Relaxed point defects in GaAlSe3 (Cc)

Each is one defect in a periodic cell, named by the atoms that it adds and removes. Nearby atoms may have rearranged, and its site needn't be the most stable one. Unless it was free, the lattice is the bulk crystal's, which may come from another functional.

I in place of one Se atom (Al10Ga10ISe29, charge -2, atomic moments summing to 0.7 μB), loosely relaxed in r2SCAN+rVV10:
50
Lattice="-8.7589 0 6.3361 7.9195 5.8582 6.2804 -7.9195 5.8582 -6.2804" pbc="T T T"
Al -5.49 4.848 -3.115
Se -6.868 6.615 -2.474
Se -3.26 8.748 -2.403
Se -3.321 4.851 -2.267
Se -9.999 4.841 -2.213
Al -6.378 6.988 -0.161
Ga -0.176 2.932 -0.067
Ga -6.659 2.942 0.019
Al -12.999 6.693 0.02
Ga -3.193 8.671 0.005
Se -4.291 2.96 0.716
Se -14.397 4.878 0.766
Se -7.679 5.017 0.751
Se -1.341 5.112 0.81
Se -7.709 8.849 0.829
Se -0.88 8.904 0.776
Se -1.054 0.895 0.925
Se -10.856 6.749 0.88
Se -4.309 6.822 0.918
Ga -11.053 2.976 3.14
Al -4.198 10.68 3.139
Ga -4.336 2.952 3.159
Al -7.532 4.844 3.152
Al -0.903 4.967 3.157
Ga -1.022 8.795 3.211
Ga -7.806 8.809 3.251
Se 1.347 5.161 3.551
Se -8.708 2.826 3.674
Se -5.399 8.687 3.801
Se -5.456 0.891 3.907
Se -1.981 2.908 3.904
Se 4.523 6.783 3.895
Se 1.334 8.649 3.859
Se -8.837 6.728 4.016
Se -2.248 6.814 3.983
Se -5.379 4.837 4.058
Ga 2.143 3.231 4.695
Ga -5.406 8.705 6.236
Al 4.765 6.787 6.316
Ga -2.088 2.911 6.36
Al -8.591 6.82 6.446
Al -1.86 6.85 6.366
Se 3.473 4.864 7.02
Se -3.07 8.85 6.988
Se -3.173 4.958 7.146
Se 0.33 6.805 7.107
I -6.239 2.907 7.194
Se -6.385 6.821 7.199
Al -2.919 4.851 9.582
Se -0.761 4.915 10.438

I in place of one Se atom (Al20Ga20ISe59, charge +1), relaxed in r2SCAN+rVV10:
100
Lattice="4.5838 -11.7164 6.2916 4.5838 11.7164 6.2916 -12.0945 -5.8582 6.3472" pbc="T T T"
Ga -1.05 -2.913 3.159
Al -4.185 -1.008 3.204
Se -2.167 -4.957 3.93
Se -5.352 -3.031 3.877
Se 1.31 -3.045 3.855
Se 1.162 0.875 3.924
Se 1.31 -6.837 4.045
I 1.321 4.902 4.006
Se -2.026 -0.985 4.057
Ga -2.093 -8.824 6.316
Ga 4.577 -8.848 6.28
Al -8.541 -4.892 6.332
Al -1.895 -4.868 6.345
Ga -5.413 -2.968 6.325
Ga 1.239 -2.969 6.302
Ga -2.101 2.892 6.343
Ga 4.606 2.889 6.333
Al -5.234 0.993 6.352
Al 1.449 0.977 6.36
Se -6.386 -8.692 7.028
Se 0.273 -8.71 7.017
Se 3.467 -6.763 7.012
Se -9.709 -2.844 7.017
Se -3.057 -2.844 7.025
Se 3.602 -2.832 6.994
Se 0.268 2.993 7.02
Se 3.608 8.867 7.004
Se -9.873 -6.776 7.098
Se -3.204 -6.775 7.084
Se -6.538 -0.92 7.093
Se 0.125 -0.92 7.072
Se 3.486 4.943 7.068
Se 3.598 -10.744 7.213
Se -6.411 -4.88 7.237
Se 0.263 -4.891 7.201
Se -3.075 0.958 7.204
Se 3.611 0.958 7.185
Se 0.266 6.816 7.177
Al 3.459 -6.831 9.398
Ga -9.627 -3.159 9.402
Ga 3.545 -2.858 9.435
Ga 6.868 2.951 9.443
Al -6.27 -12.714 9.51
Ga -6.456 -8.76 9.471
Ga 0.156 -8.79 9.455
Al -9.607 -6.908 9.508
Al -2.937 -6.862 9.495
Ga -3.124 -2.907 9.469
Al -6.235 -0.977 9.494
Al 0.39 -0.996 9.492
Ga -6.456 2.973 9.476
Ga 0.207 2.961 9.483
Al -2.933 4.847 9.495
Al 3.735 4.856 9.493
Se -7.586 -10.804 10.242
Se -0.936 -10.832 10.234
Se -4.1 -8.883 10.181
Se 2.544 -8.9 10.162
Se -4.24 -4.953 10.24
Se 2.367 -4.885 10.234
Se -7.362 -3.028 10.217
Se -0.769 -3.02 10.173
Se 5.895 -3.005 10.15
Se -0.919 0.914 10.23
Se 5.761 0.902 10.215
Se -4.102 2.829 10.176
Se 2.566 2.835 10.158
Se 2.548 -0.959 10.348
Se -7.554 0.91 10.261
Se -0.777 4.893 10.346
Se -4.125 -12.713 10.398
Se -0.78 -6.852 10.358
Se -7.462 -6.846 10.373
Se -4.101 -0.985 10.38
Al -7.308 -10.688 12.645
Ga -4.166 -8.809 12.624
Ga -0.842 -2.96 12.62
Ga 5.831 -2.955 12.603
Al -0.641 0.996 12.646
Al 6.026 0.986 12.628
Ga -4.16 2.892 12.623
Al -3.966 -4.867 12.653
Al 2.675 -4.854 12.661
Al -7.292 1 12.68
Se -1.81 -8.699 13.325
Se -5.133 -2.846 13.345
Se 1.523 -2.829 13.318
Se -5.287 -6.769 13.397
Se 1.37 -6.774 13.371
Se -1.953 -0.911 13.391
Se 4.712 -0.917 13.374
Se -5.156 -10.742 13.503
Se -1.814 -4.887 13.52
Se -5.143 0.979 13.539
Se 1.513 0.97 13.507
Al -5.015 -6.851 15.807
Ga 1.457 -2.899 15.762
Se 0.34 -4.957 16.516
Se -2.86 -3.021 16.484
Se -2.869 -6.839 16.679

I in place of one Se atom (Al10Ga10ISe29, charge +1), relaxed in HSE06:
50
Lattice="-8.7589 0 6.3361 7.9195 5.8582 6.2804 -7.9195 5.8582 -6.2804" pbc="T T T"
Al -5.436 4.829 -3.125
Se -6.759 6.74 -2.363
Se -3.201 8.712 -2.416
Se -9.97 4.877 -2.202
Se -3.311 4.862 -2.226
Ga -6.675 2.907 0.025
Al -13.145 6.824 0.032
Ga -3.326 8.762 0.037
Al -6.477 6.842 0.071
Se -4.32 2.999 0.724
Se -1.128 4.959 0.718
Se -7.663 8.849 0.729
Se -0.975 8.877 0.713
Se -14.469 4.944 0.806
Se -7.788 4.944 0.794
Se -0.985 1.007 0.935
Se -4.325 6.844 0.909
Se -11.02 6.852 0.939
Ga 2.458 2.707 3.05
Al -1.13 4.897 3.105
Ga -1.052 8.844 3.149
Ga -4.427 2.924 3.158
Ga -11.054 2.974 3.188
Al -7.52 4.87 3.21
Ga -7.711 8.817 3.182
Al -4.19 10.712 3.197
Se -5.528 0.882 3.914
Se -2.056 2.842 3.875
Se -8.701 2.859 3.878
Se -8.83 6.774 3.938
Se -2.234 6.831 3.94
Se 4.538 6.773 3.918
Se -5.364 8.704 3.872
Se 1.29 8.707 3.859
I 1.298 4.885 4.024
Se -5.387 4.828 4.108
Ga -8.767 2.892 6.317
Ga -2.106 2.911 6.336
Al -8.561 6.88 6.345
Al 4.797 6.857 6.331
Ga -5.419 8.77 6.315
Al -1.909 6.867 6.358
Se -6.384 3.002 7.002
Se -3.07 8.877 7.029
Se 3.485 4.949 7.06
Se -3.21 4.958 7.091
Se 0.255 6.832 7.171
Se -6.416 6.853 7.204
Al -2.905 4.891 9.492
Se -0.778 4.862 10.385

I in place of one Se atom (Al10Ga10ISe29, atomic moments summing to 0.6 μB), loosely relaxed in HSE06:
50
Lattice="-8.7589 0 6.3361 7.9195 5.8582 6.2804 -7.9195 5.8582 -6.2804" pbc="T T T"
Ga -4.67 7.577 -3.575
Al -5.579 4.805 -3.099
Se -6.792 6.742 -2.362
Se -3.043 8.858 -2.293
Se -9.974 4.887 -2.205
Se -3.416 4.901 -2.238
Al -13.273 6.853 -0.054
Ga -6.716 2.908 0.046
Ga 0.012 2.926 0.046
Al -6.497 6.843 0.015
Ga -3.329 8.79 0.086
Se -4.351 3.021 0.712
Se -7.703 8.838 0.736
Se -14.523 4.929 0.792
Se -7.803 4.96 0.816
Se -1.167 4.975 0.751
Se -0.982 8.878 0.774
Se -1.019 1.03 0.943
Se -11.141 6.894 0.931
Se -4.362 6.876 0.92
Ga -11.075 3.036 3.197
Ga -4.41 2.969 3.153
Al -7.526 4.895 3.226
Al -1.001 4.925 3.16
Ga -7.723 8.843 3.184
Ga -1.067 8.814 3.204
Al -4.187 10.723 3.181
Se -5.525 0.901 3.835
Se -8.746 2.921 3.92
Se -2.065 2.883 3.883
I 1.345 4.782 3.929
Se 4.54 6.827 3.91
Se 1.268 8.622 3.886
Se -5.368 8.723 3.869
Se -8.835 6.798 3.956
Se -2.263 6.815 3.954
Se -5.376 4.88 4.073
Ga -2.137 2.939 6.332
Al 4.775 6.887 6.326
Ga -5.462 8.775 6.315
Al -8.594 6.874 6.375
Al -1.934 6.889 6.361
Se -6.392 3.004 6.978
Se -3.111 8.897 7.031
Se -3.226 4.982 7.122
Se 3.462 4.976 7.061
Se -6.433 6.846 7.202
Se 0.196 6.873 7.246
Al -2.837 4.985 9.514
Se -0.69 4.949 10.36

I in place of one Se atom (Al10Ga10ISe29, charge -1), relaxed in HSE06:
50
Lattice="-8.7589 0 6.3361 7.9195 5.8582 6.2804 -7.9195 5.8582 -6.2804" pbc="T T T"
Ga -4.596 7.394 -3.594
Al -5.576 4.892 -3.084
Se -6.909 6.723 -2.294
Se -3.143 8.934 -2.281
Se -3.419 4.823 -2.159
Se -9.988 4.883 -2.2
Ga -6.72 2.912 0.038
Al -6.508 6.83 0.011
Al -13.255 6.899 0.063
Ga -3.321 8.793 0.082
Se -4.362 2.997 0.73
Se -1.179 4.978 0.728
Se -7.668 8.851 0.743
Se -14.516 4.918 0.798
Se -7.806 4.946 0.841
Se -10.998 6.836 0.761
Se -0.972 8.875 0.775
Se -1.017 1.037 0.927
Se -4.362 6.88 0.917
Al -1.01 4.955 3.131
Ga -11.089 3.014 3.2
Ga -4.423 2.956 3.172
Al -7.534 4.883 3.237
Ga -7.725 8.833 3.181
Ga -1.054 8.83 3.206
Al -4.206 10.743 3.206
Se -5.523 0.914 3.908
Se -8.76 2.908 3.901
Se -2.06 2.92 3.85
I 1.318 4.826 3.938
Se 4.55 6.802 3.907
Se -5.373 8.725 3.872
Se 1.28 8.658 3.881
Se -5.352 4.928 3.999
Se -8.854 6.796 3.951
Se -2.265 6.836 3.951
Ga -2.088 2.945 6.299
Al 4.774 6.879 6.325
Ga -5.483 8.772 6.317
Ga -8.721 2.926 6.359
Al -8.6 6.868 6.369
Al -1.941 6.883 6.36
Se -6.426 3.074 6.942
Se -3.13 8.881 7.034
Se -3.206 4.965 7.128
Se 3.466 4.979 7.083
Se -6.437 6.83 7.189
Se 0.19 6.876 7.241
Al -2.821 4.961 9.531
Se -0.664 4.952 10.35

Mn in place of one Al atom (Al9Ga10MnSe30, charge +4, atomic moments summing to 2.5 μB), loosely relaxed in r2SCAN+rVV10:
50
Lattice="-8.7589 0 6.3361 7.9195 5.8582 6.2804 -7.9195 5.8582 -6.2804" pbc="T T T"
Al -5.458 4.9 -3.108
Se -3.251 8.702 -2.412
Se -3.266 4.979 -2.267
Se -6.766 6.817 -2.338
Se -9.961 5.018 -2.201
Ga -6.643 2.883 0.035
Al -13.195 6.821 0.081
Al -6.513 6.784 0.085
Ga -3.289 8.727 0.057
Se -4.287 2.993 0.725
Se -1.119 4.902 0.697
Se -7.602 8.852 0.742
Se -0.946 8.885 0.746
Se -14.495 4.904 0.808
Se -7.831 4.881 0.809
Se -4.273 6.699 0.829
Se -10.969 6.728 0.88
Se -0.993 0.957 0.957
Mn -0.927 4.905 3.139
Ga -4.364 2.959 3.173
Ga 2.325 2.955 3.179
Al -7.55 4.895 3.228
Ga -7.655 8.834 3.208
Ga -1.017 8.896 3.203
Al -4.242 10.777 3.215
Ga -11.046 2.985 3.258
Se -1.993 2.794 3.848
Se -5.562 0.972 3.946
Se -8.668 2.834 3.891
Se -8.839 6.829 3.941
Se 4.485 6.785 3.915
Se -5.295 8.705 3.887
Se 1.332 8.72 3.858
Se -5.303 4.989 3.975
Se 1.254 4.96 4.038
Se -2.153 6.868 3.985
Ga -8.717 2.878 6.332
Ga -2.027 2.852 6.332
Al 4.738 6.798 6.326
Al -8.579 6.831 6.359
Al -1.922 6.832 6.385
Ga -5.38 8.733 6.356
Se -6.374 3.021 7.064
Se -3.21 4.877 7.069
Se 3.44 4.885 7.078
Se 0.326 6.709 7.088
Se -3.042 8.872 7.084
Se -6.38 6.76 7.185
Al -2.955 4.877 9.494
Se -0.756 4.939 10.334

Mn in place of one Al atom (Al9Ga10MnSe30, charge +2, atomic moments summing to 2.5 μB), loosely relaxed in r2SCAN+rVV10:
50
Lattice="-8.7589 0 6.3361 7.9195 5.8582 6.2804 -7.9195 5.8582 -6.2804" pbc="T T T"
Al -5.44 4.881 -3.104
Se -3.244 8.706 -2.421
Se -3.266 4.904 -2.258
Se -6.755 6.793 -2.348
Se -9.943 4.941 -2.202
Ga -6.644 2.904 0.032
Ga -3.301 8.755 0.033
Al -13.162 6.841 0.092
Al -6.479 6.814 0.074
Se -4.29 3.013 0.728
Se -1.141 4.916 0.674
Se -7.609 8.864 0.72
Se -0.948 8.882 0.712
Se -14.478 4.925 0.818
Se -7.803 4.915 0.799
Se -0.993 0.979 0.926
Se -4.298 6.813 0.917
Se -10.999 6.812 0.956
Mn -0.888 4.887 3.133
Ga 2.33 2.933 3.155
Ga -11.041 2.954 3.213
Ga -4.374 2.956 3.177
Al -7.519 4.863 3.216
Ga -7.677 8.822 3.184
Ga -1.022 8.86 3.166
Al -4.206 10.746 3.224
Se -8.671 2.816 3.862
Se -2.016 2.813 3.874
Se -8.82 6.794 3.924
Se 4.489 6.765 3.915
Se -5.317 8.69 3.877
Se 1.327 8.715 3.858
Se -5.521 0.935 3.955
Se -2.154 6.845 3.966
Se -5.347 4.897 4.077
Se 1.289 4.879 4.078
Ga -8.743 2.889 6.313
Ga -2.057 2.868 6.326
Al -8.593 6.828 6.346
Al 4.757 6.832 6.331
Ga -5.408 8.745 6.338
Al -1.916 6.852 6.368
Se -6.393 3.024 7.047
Se -3.059 8.88 7.048
Se -3.203 4.914 7.078
Se 3.465 4.92 7.089
Se -6.413 6.8 7.198
Se 0.283 6.807 7.166
Al -2.939 4.871 9.492
Se -0.763 4.898 10.353

Mn in place of one Al atom (Al9Ga10MnSe30, atomic moments summing to 3.8 μB), loosely relaxed in r2SCAN+rVV10:
50
Lattice="-8.7589 0 6.3361 7.9195 5.8582 6.2804 -7.9195 5.8582 -6.2804" pbc="T T T"
Al -5.413 4.846 -3.1
Se -6.731 6.74 -2.358
Se -3.271 8.731 -2.427
Se -9.939 4.93 -2.242
Se -3.271 4.86 -2.207
Ga -6.651 2.904 0.029
Ga -3.319 8.763 0.021
Al -13.136 6.844 0.086
Al -6.457 6.846 0.059
Se -4.296 3.002 0.743
Se -1.085 4.952 0.679
Se -7.637 8.856 0.741
Se -0.967 8.872 0.714
Se -14.455 4.944 0.823
Se -7.776 4.945 0.793
Se -0.973 0.997 0.886
Se -4.303 6.844 0.919
Se -11 6.844 0.987
Ga 2.3 2.92 3.136
Mn -0.967 4.878 3.148
Ga -4.34 2.933 3.197
Ga -11.04 2.958 3.198
Al -7.499 4.86 3.207
Ga -7.692 8.81 3.179
Ga -1.048 8.844 3.166
Al -4.185 10.734 3.198
Se -8.675 2.835 3.86
Se -1.987 2.769 3.91
Se -8.813 6.773 3.93
Se 4.5 6.764 3.908
Se -5.336 8.714 3.886
Se 1.312 8.704 3.861
Se -5.506 0.908 3.951
Se -2.197 6.857 3.965
Se 1.192 4.755 4.094
Se -5.344 4.857 4.075
Ga -8.746 2.914 6.308
Ga -2.08 2.888 6.335
Al -8.561 6.858 6.343
Al 4.787 6.85 6.325
Ga -5.405 8.765 6.332
Al -1.896 6.874 6.35
Se -6.39 3.002 7.033
Se -3.056 8.889 7.039
Se 3.464 4.946 7.058
Se -3.19 4.95 7.087
Se 0.273 6.837 7.186
Se -6.411 6.854 7.221
Al -2.924 4.876 9.498
Se -0.774 4.86 10.37

Mn in place of one Al atom (Al9Ga10MnSe30, charge -2, atomic moments summing to 3.9 μB), loosely relaxed in r2SCAN+rVV10:
50
Lattice="-8.7589 0 6.3361 7.9195 5.8582 6.2804 -7.9195 5.8582 -6.2804" pbc="T T T"
Al -5.438 4.851 -3.106
Se -6.699 6.776 -2.371
Se -3.175 8.697 -2.419
Se -9.915 4.946 -2.241
Se -3.314 4.856 -2.184
Ga -6.668 2.888 0.035
Al -6.465 6.894 0.043
Ga -3.318 8.777 0.012
Al -13.163 6.773 0.12
Se -1.121 4.961 0.638
Se -7.713 8.848 0.681
Se -0.95 0.975 0.806
Se -4.324 2.995 0.751
Se -14.525 4.897 0.823
Se -7.755 4.965 0.783
Se -0.981 8.839 0.756
Se -4.309 6.853 0.906
Se -11.09 6.661 1.101
Ga -7.704 8.847 3.098
Ga -4.315 2.937 3.215
Ga -11.044 2.979 3.208
Ga 2.365 2.998 3.17
Al -7.491 4.87 3.198
Mn -0.816 4.877 3.168
Ga -1.096 8.798 3.227
Al -4.162 10.745 3.221
Se -1.998 2.786 3.762
Se -8.674 2.862 3.863
Se -8.771 6.796 3.915
Se 4.528 6.787 3.909
Se -5.363 8.741 3.873
Se 1.291 8.722 3.874
Se -5.492 0.897 3.981
Se -2.239 6.835 3.99
Se -5.353 4.864 4.079
Se 1.467 4.891 4.069
Ga -2.259 2.741 6.243
Ga -8.747 2.955 6.325
Al -8.564 6.832 6.339
Al 4.785 6.872 6.316
Ga -5.422 8.743 6.331
Al -1.924 6.878 6.36
Se -6.381 2.952 7.039
Se -3.183 4.99 7.131
Se 3.479 4.963 7.084
Se -3.075 8.914 7.053
Se -6.415 6.831 7.23
Se 0.244 6.846 7.222
Al -2.906 4.89 9.493
Se -0.757 4.867 10.379

Mn in place of one Al atom (Al9Ga10MnSe30, charge -4, atomic moments summing to 3.9 μB), loosely relaxed in r2SCAN+rVV10:
50
Lattice="-8.7589 0 6.3361 7.9195 5.8582 6.2804 -7.9195 5.8582 -6.2804" pbc="T T T"
Al -5.419 4.815 -3.089
Se -3.269 8.718 -2.474
Se -3.262 4.852 -2.269
Se -6.724 6.649 -2.317
Se -9.932 4.88 -2.232
Ga -3.261 8.761 -0.133
Al -13.079 6.79 -0.001
Al -6.405 6.811 0.04
Ga -6.595 2.88 0.053
Ga 0.157 2.924 0.453
Se -0.986 0.832 0.721
Se -1.16 5.006 0.661
Se -7.607 8.816 0.709
Se -4.291 2.956 0.755
Se -14.422 4.911 0.84
Se -7.747 4.92 0.801
Se -0.943 8.852 0.756
Se -10.929 6.763 0.916
Se -4.262 6.902 0.92
Ga 1.125 3.033 2.734
Al -7.534 4.903 3.241
Mn -0.761 4.938 3.201
Ga -7.676 8.816 3.163
Ga -1.038 8.789 3.211
Al -4.161 10.636 3.194
Ga -10.926 2.938 3.265
Ga -4.49 3.006 3.417
Se -5.56 0.632 3.948
Se -2.005 2.86 3.889
Se -5.362 5.231 3.881
Se -8.861 6.828 3.923
Se 4.56 6.757 3.864
Se -5.329 8.61 3.881
Se 1.332 8.655 3.883
Se -8.64 2.926 4.038
Se -2.223 6.851 3.99
Se 1.508 4.893 4.091
Ga -2.055 2.836 6.261
Al -8.586 6.831 6.346
Al -1.871 6.848 6.344
Al 4.752 6.837 6.296
Ga -5.417 8.726 6.33
Se -6.096 3.013 6.731
Se -3.113 4.914 7.11
Se 3.51 4.89 7.061
Se -3.064 8.825 7.077
Se -6.434 6.829 7.242
Se 0.271 6.85 7.225
Al -2.911 4.769 9.55
Se -0.719 4.89 10.336

Mn in place of one Al atom (Al9Ga10MnSe30, charge -3, atomic moments summing to 4.5 μB), loosely relaxed in r2SCAN+rVV10:
50
Lattice="-8.7589 0 6.3361 7.9195 5.8582 6.2804 -7.9195 5.8582 -6.2804" pbc="T T T"
Al -5.429 4.85 -3.082
Se -3.259 8.721 -2.441
Se -6.73 6.671 -2.317
Se -9.918 4.911 -2.217
Se -3.283 4.862 -2.219
Ga -3.262 8.743 -0.103
Ga -6.64 2.895 0.04
Al -6.412 6.842 0.028
Al -13.101 6.861 0.074
Ga 0.11 2.952 0.38
Se -1.179 5.035 0.635
Se -7.634 8.841 0.693
Se -0.984 0.862 0.751
Se -4.293 2.958 0.762
Se -7.744 4.942 0.805
Se -14.431 4.951 0.831
Se -0.946 8.863 0.777
Se -10.953 6.771 0.963
Se -4.289 6.902 0.958
Ga 1.072 3.059 2.728
Ga -7.683 8.828 3.139
Ga -4.367 2.904 3.24
Al -7.524 4.825 3.226
Mn -0.786 4.956 3.178
Ga -1.057 8.795 3.23
Al -4.129 10.709 3.172
Ga -10.973 2.957 3.27
Se -5.486 0.837 3.931
Se -2.062 2.819 3.908
Se -5.317 4.932 3.921
Se -8.771 6.791 3.922
Se 4.546 6.758 3.865
Se -5.34 8.727 3.892
Se 1.329 8.676 3.878
Se -8.684 2.9 4.046
Se -2.257 6.864 4.006
Se 1.462 4.912 4.124
Ga -2.104 2.848 6.311
Al 4.77 6.814 6.28
Ga -5.403 8.764 6.347
Al -8.577 6.852 6.353
Al -1.87 6.864 6.355
Se -6.153 3.052 6.847
Se -3.12 4.939 7.137
Se 3.496 4.909 7.061
Se -3.059 8.851 7.093
Se -6.408 6.842 7.211
Se 0.271 6.867 7.254
Al -2.898 4.775 9.58
Se -0.692 4.902 10.339

Mn in place of one Al atom (Al9Ga10MnSe30, charge -1, atomic moments summing to 4.5 μB), relaxed in r2SCAN+rVV10:
50
Lattice="-8.7589 0 6.3361 7.9195 5.8582 6.2804 -7.9195 5.8582 -6.2804" pbc="T T T"
Al -5.437 4.85 -3.103
Se -6.719 6.769 -2.377
Se -3.203 8.679 -2.426
Se -3.297 4.846 -2.213
Se -9.927 4.922 -2.235
Ga -6.661 2.896 0.022
Al -6.473 6.862 0.034
Ga -3.314 8.766 0.012
Al -13.16 6.836 0.085
Se -4.314 2.99 0.746
Se -1.121 4.957 0.675
Se -7.666 8.861 0.718
Se -0.971 8.853 0.737
Se -14.476 4.931 0.82
Se -7.778 4.95 0.782
Se -0.972 1.008 0.868
Se -4.328 6.857 0.912
Se -11.027 6.839 0.99
Ga -4.348 2.918 3.208
Ga -11.038 2.955 3.198
Ga 2.345 2.981 3.169
Al -7.506 4.866 3.197
Mn -0.827 4.879 3.19
Ga -7.693 8.818 3.161
Ga -1.082 8.803 3.199
Al -4.166 10.735 3.212
Se -2.043 2.766 3.897
Se -8.677 2.852 3.867
Se -8.803 6.777 3.93
Se 4.517 6.767 3.903
Se -5.342 8.717 3.88
Se 1.298 8.706 3.86
Se -5.522 0.888 3.953
Se -2.239 6.838 3.963
Se -5.359 4.851 4.064
Se 1.424 4.858 4.103
Ga -2.117 2.87 6.295
Ga -8.751 2.952 6.324
Al -1.905 6.868 6.323
Al 4.784 6.85 6.322
Ga -5.415 8.759 6.327
Al -8.57 6.832 6.354
Se -6.392 2.99 7.043
Se -3.066 8.88 7.04
Se -3.19 4.945 7.097
Se 3.475 4.946 7.076
Se 0.249 6.849 7.2
Se -6.413 6.851 7.224
Al -2.924 4.858 9.505
Se -0.772 4.86 10.37

Mn in place of one Al atom (Al9Ga10MnSe30, charge +1, atomic moments summing to 3.1 μB), loosely relaxed in r2SCAN+rVV10:
50
Lattice="-8.7589 0 6.3361 7.9195 5.8582 6.2804 -7.9195 5.8582 -6.2804" pbc="T T T"
Al -5.416 4.869 -3.104
Se -6.736 6.777 -2.365
Se -3.245 8.698 -2.416
Se -9.948 4.942 -2.217
Se -3.265 4.895 -2.217
Ga -6.653 2.909 0.035
Ga -3.315 8.745 0.038
Al -6.459 6.84 0.061
Al -13.133 6.852 0.076
Se -4.297 3.015 0.739
Se -1.1 4.915 0.684
Se -7.643 8.858 0.727
Se -0.965 8.871 0.722
Se -7.782 4.943 0.795
Se -14.446 4.951 0.818
Se -0.969 0.957 0.88
Se -4.303 6.818 0.922
Se -10.988 6.82 0.975
Ga 2.342 2.927 3.131
Ga -4.375 2.948 3.186
Ga -11.045 2.967 3.217
Al -7.52 4.854 3.212
Mn -0.928 4.877 3.154
Ga -7.691 8.832 3.188
Ga -1.046 8.857 3.169
Al -4.197 10.733 3.206
Se -8.671 2.806 3.847
Se -5.516 0.913 3.942
Se -2.011 2.777 3.881
Se -8.807 6.786 3.931
Se 4.503 6.762 3.907
Se -5.338 8.701 3.894
Se 1.308 8.724 3.866
Se -2.187 6.847 3.973
Se 1.251 4.817 4.083
Se -5.361 4.871 4.088
Ga -8.748 2.879 6.289
Ga -2.087 2.881 6.327
Al 4.779 6.855 6.323
Ga -5.411 8.754 6.341
Al -8.572 6.842 6.353
Al -1.91 6.883 6.366
Se -6.396 3.011 7.026
Se -3.192 4.946 7.079
Se 3.485 4.941 7.068
Se -3.065 8.896 7.06
Se -6.414 6.829 7.22
Se 0.283 6.808 7.155
Al -2.933 4.863 9.496
Se -0.776 4.892 10.364

Mn in place of one Al atom (Al9Ga10MnSe30, charge +1, atomic moments summing to 3.2 μB), relaxed in HSE06:
50
Lattice="-8.7589 0 6.3361 7.9195 5.8582 6.2804 -7.9195 5.8582 -6.2804" pbc="T T T"
Al -5.436 4.848 -3.103
Se -6.725 6.773 -2.361
Se -3.188 8.694 -2.423
Se -9.913 5.006 -2.309
Se -3.282 4.892 -2.244
Ga -6.65 2.89 0.044
Ga -3.296 8.75 0.038
Al -13.178 6.831 0.081
Al -6.458 6.837 0.059
Se -1.114 4.946 0.669
Se -7.655 8.852 0.691
Se -0.959 8.859 0.735
Se -0.966 0.955 0.837
Se -4.302 2.99 0.753
Se -14.478 4.929 0.83
Se -7.765 4.936 0.793
Se -11.007 6.784 0.926
Se -4.308 6.833 0.91
Ga 2.403 2.877 3.146
Ga -4.371 2.936 3.212
Ga -11.039 2.967 3.212
Al -7.51 4.872 3.21
Mn -0.883 4.887 3.183
Ga -1.065 8.819 3.195
Ga -7.669 8.86 3.173
Al -4.213 10.758 3.22
Se -8.678 2.848 3.872
Se -2.048 2.755 3.903
Se -8.785 6.815 3.908
Se 4.509 6.767 3.915
Se -5.332 8.73 3.896
Se 1.295 8.718 3.878
Se -5.547 0.913 3.956
Se -2.249 6.879 3.97
Se -5.365 4.861 4.087
Se 1.383 4.796 4.161
Ga -8.754 2.938 6.324
Ga -2.117 2.882 6.312
Al -8.572 6.838 6.335
Al 4.762 6.845 6.334
Al -1.918 6.874 6.336
Ga -5.427 8.751 6.351
Se -6.384 3.008 7.055
Se -3.202 4.937 7.086
Se 3.482 4.929 7.085
Se -3.082 8.875 7.052
Se -6.421 6.815 7.21
Se 0.256 6.813 7.159
Al -2.924 4.877 9.492
Se -0.769 4.908 10.349

Mn in place of one Al atom (Al9Ga10MnSe30, atomic moments summing to 3.9 μB), relaxed in HSE06:
50
Lattice="-8.7589 0 6.3361 7.9195 5.8582 6.2804 -7.9195 5.8582 -6.2804" pbc="T T T"
Al -5.43 4.828 -3.118
Se -6.734 6.751 -2.383
Se -3.194 8.699 -2.411
Se -3.313 4.843 -2.202
Se -9.919 4.934 -2.23
Ga -6.653 2.896 0.023
Al -6.453 6.842 0.033
Ga -3.308 8.773 0.038
Al -13.151 6.844 0.083
Se -1.106 4.971 0.664
Se -7.665 8.852 0.663
Se -0.971 8.855 0.739
Se -4.313 2.988 0.752
Se -14.473 4.945 0.817
Se -7.765 4.951 0.773
Se -0.954 1.016 0.878
Se -4.323 6.86 0.92
Se -11.035 6.859 1.008
Ga 2.402 2.86 3.135
Ga -7.673 8.858 3.146
Ga -4.378 2.925 3.202
Ga -11.057 2.956 3.207
Al -7.505 4.866 3.187
Mn -0.865 4.87 3.18
Ga -1.089 8.813 3.198
Al -4.158 10.745 3.233
Se -2.062 2.757 3.899
Se -8.689 2.856 3.854
Se 4.523 6.741 3.921
Se -8.778 6.805 3.889
Se -5.343 8.731 3.88
Se 1.284 8.706 3.863
Se -5.523 0.894 3.958
Se -2.247 6.851 3.966
Se -5.378 4.843 4.09
Se 1.375 4.74 4.209
Ga -2.142 2.882 6.298
Ga -8.765 2.952 6.302
Al -8.571 6.854 6.317
Al -1.903 6.889 6.321
Al 4.805 6.861 6.336
Ga -5.422 8.769 6.33
Se -6.396 3.011 7.049
Se -3.184 4.962 7.09
Se 3.509 4.96 7.1
Se -3.084 8.877 7.057
Se -6.426 6.844 7.199
Se 0.255 6.837 7.171
Al -2.902 4.865 9.49
Se -0.764 4.875 10.374
